Relaxed point defects in Nb5In (P4/mmm)

Each is one defect in a periodic cell, named by the atoms that it adds and removes. Nearby atoms may have rearranged, and its site needn't be the most stable one. Unless it was free, the lattice is the bulk crystal's, which may come from another functional.

One interstitial H atom (HIn2Nb10), relaxed in r2SCAN with the lattice free:
13
Lattice="-3.4307 -3.4283 0 3.4307 6.8565 -9.6117 13.7227 13.7131 -19.2234" pbc="T T T"
Nb 15.44 18.817 -27.203
Nb 13.724 17.138 -25.719
Nb 10.296 13.71 -22.366
Nb 8.579 11.985 -20.912
H 8.579 11.049 -19.237
Nb 10.253 13.663 -19.237
Nb 8.579 11.985 -17.561
Nb 6.865 10.282 -16.107
In 8.579 8.575 -14.432
Nb 3.432 6.854 -12.754
Nb 1.718 5.104 -11.27
Nb 3.475 6.806 -9.625
In 1.718 1.718 -4.817

Cu in place of one Nb atom (CuIn8Nb39), relaxed in r2SCAN:
48
Lattice="-6.8314 -6.8314 0 0 6.8314 9.5593 -13.6629 13.6629 19.1185" pbc="T T T"
Nb -6.826 -3.419 3.094
Nb -3.405 0.003 3.098
In -8.541 -1.712 4.781
In -5.113 1.717 4.781
Nb -6.827 0.002 6.451
Nb -3.412 3.418 6.452
Nb -8.535 1.712 7.947
Nb -5.117 1.712 7.946
Nb -5.109 5.117 7.942
Nb -1.704 5.125 7.948
Nb -3.41 3.419 9.518
Nb -6.826 3.397 9.579
Nb -6.826 6.834 9.595
Nb -3.389 6.834 9.581
Nb -11.941 1.72 11.187
Nb -8.535 1.711 11.185
Nb -8.544 5.117 11.185
Nb -5.109 5.117 11.187
Nb -10.242 3.418 12.627
Nb -13.658 3.425 12.656
Nb -10.247 6.834 12.652
Nb -6.827 6.834 12.681
In -12.024 5.204 14.31
In -8.541 8.548 14.34
Nb -10.248 6.835 16.029
Nb -10.242 10.25 16.011
Nb -6.826 10.256 16.025
Nb -13.657 6.835 16.22
Nb -15.375 8.552 17.501
Nb -11.94 8.552 17.502
Nb -8.543 11.948 17.5
Nb -11.949 11.957 17.506
Nb -10.242 10.249 19.077
Nb -13.658 10.272 19.14
Nb -13.657 13.666 19.122
Nb -10.264 13.666 19.138
Nb -18.78 8.543 20.743
Nb -15.375 8.552 20.745
Nb -15.366 11.958 20.745
Nb -11.949 11.957 20.744
Cu -13.657 13.666 22.14
Nb -17.073 10.25 22.186
In -18.776 11.951 23.899
In -15.289 12.034 23.869
In -15.289 15.299 23.869
In -12.025 15.297 23.869
Nb -17.067 13.666 25.583
Nb -13.657 17.075 25.587

Cu in place of one In atom (CuIn7Nb40), relaxed in r2SCAN:
48
Lattice="-6.8314 -6.8314 0 0 6.8314 9.5593 -13.6629 13.6629 19.1185" pbc="T T T"
Nb -3.413 -0.003 3.069
Nb -6.774 -3.473 3.165
In -8.539 -1.708 4.78
In -5.124 -1.676 4.78
In -5.124 1.708 4.78
In -1.74 1.708 4.78
Nb -6.835 -0.003 6.49
Nb -3.413 3.419 6.49
Nb -8.539 1.708 7.93
Nb -5.124 5.123 7.93
Nb -1.708 5.124 7.922
Nb -5.124 1.708 7.967
Nb -10.242 -0.005 9.537
Nb -6.836 3.421 9.582
Nb -11.955 1.708 11.152
Nb -8.54 1.708 11.189
Nb -8.539 5.124 11.196
Nb -5.124 5.124 11.189
Nb -13.666 3.419 12.628
Nb -10.244 3.419 12.628
Nb -6.835 6.828 12.628
Nb -10.305 6.889 12.724
In -15.371 5.124 14.339
In -11.955 5.091 14.339
Cu -11.955 8.539 14.339
In -8.507 8.539 14.339
Nb -13.605 6.889 15.954
Nb -10.305 6.889 15.954
Nb -10.305 10.189 15.954
Nb -6.835 10.25 16.049
Nb -15.371 8.539 17.489
Nb -11.955 8.539 17.47
Nb -11.955 11.956 17.489
Nb -8.539 11.955 17.482
Nb -13.668 6.826 19.096
Nb -17.074 10.252 19.141
Nb -13.668 10.252 19.096
Nb -10.242 10.252 19.096
Nb -13.668 13.658 19.141
Nb -10.242 13.658 19.141
Nb -15.37 8.539 20.748
Nb -11.955 11.954 20.748
Nb -18.786 8.539 20.767
Nb -15.371 11.955 20.755
Nb -17.136 10.189 22.283
Nb -13.605 13.721 22.283
Nb -13.605 17.021 25.513
Nb -17.075 13.66 25.609

One Nb vacancy (In8Nb39), relaxed in r2SCAN:
47
Lattice="-6.8314 -6.8314 0 0 6.8314 9.5593 -13.6629 13.6629 19.1185" pbc="T T T"
Nb -6.831 -3.389 3.103
Nb -3.442 0 3.103
In -8.555 -1.724 4.788
In -5.107 1.724 4.788
Nb -6.831 0 6.439
Nb -3.416 3.416 6.463
Nb -8.54 1.709 7.939
Nb -5.123 1.709 7.939
Nb -5.112 5.112 7.947
Nb -1.709 5.123 7.939
Nb -6.831 0 9.512
Nb -3.416 3.416 9.523
Nb -6.831 3.394 9.582
Nb -6.831 6.831 9.601
Nb -3.394 6.831 9.582
Nb -11.944 1.719 11.176
Nb -8.511 1.68 11.191
Nb -8.551 5.112 11.176
Nb -5.112 5.112 11.176
Nb -10.247 3.416 12.606
Nb -13.663 3.389 12.662
Nb -10.22 6.831 12.662
Nb -6.831 6.831 12.691
In -12.052 5.22 14.28
In -8.555 8.555 14.348
Nb -10.267 6.831 16.01
Nb -10.247 10.247 16.023
Nb -6.831 10.267 16.01
Nb -13.663 6.831 16.237
Nb -15.382 8.551 17.506
Nb -11.943 8.551 17.506
Nb -8.551 11.943 17.506
Nb -11.954 11.954 17.498
Nb -10.247 10.247 19.082
Nb -13.663 10.268 19.142
Nb -10.268 13.663 19.142
Nb -15.382 8.551 20.736
Nb -18.815 8.511 20.75
Nb -15.343 11.983 20.75
Nb -11.983 11.983 20.75
Nb -17.079 10.247 22.165
In -15.274 12.052 23.839
In -15.274 15.274 23.839
In -12.052 15.274 23.839
In -18.77 11.939 23.907
Nb -17.059 13.663 25.569
Nb -13.663 17.059 25.569

One interstitial O atom (In4Nb20O), relaxed in r2SCAN with the lattice free:
25
Lattice="0 -6.7229 0 -3.5329 -3.3615 9.5434 -14.1315 -13.4459 19.0867" pbc="T T T"
In -1.765 -4.998 4.74
In -1.765 -1.682 4.74
Nb -3.542 -10.063 6.413
Nb -3.492 -6.701 6.415
Nb -5.298 -8.351 7.935
Nb -5.298 -5.052 7.935
O -5.298 -6.701 9.533
Nb -5.298 -8.351 11.13
Nb -5.298 -5.052 11.131
Nb -7.104 -13.424 12.65
Nb -7.053 -10.063 12.653
In -8.831 -11.721 14.326
In -8.831 -8.405 14.326
Nb -10.637 -16.785 15.959
Nb -10.586 -13.424 15.956
Nb -12.364 -18.486 17.409
Nb -12.364 -15.085 17.409
Nb -13.849 -16.785 19.076
Nb -10.878 -16.785 19.076
Nb -14.104 -13.424 19.076
Nb -10.623 -13.424 19.076
Nb -12.364 -18.486 20.743
Nb -12.364 -15.085 20.743
Nb -14.141 -20.147 22.197
Nb -14.09 -16.785 22.194
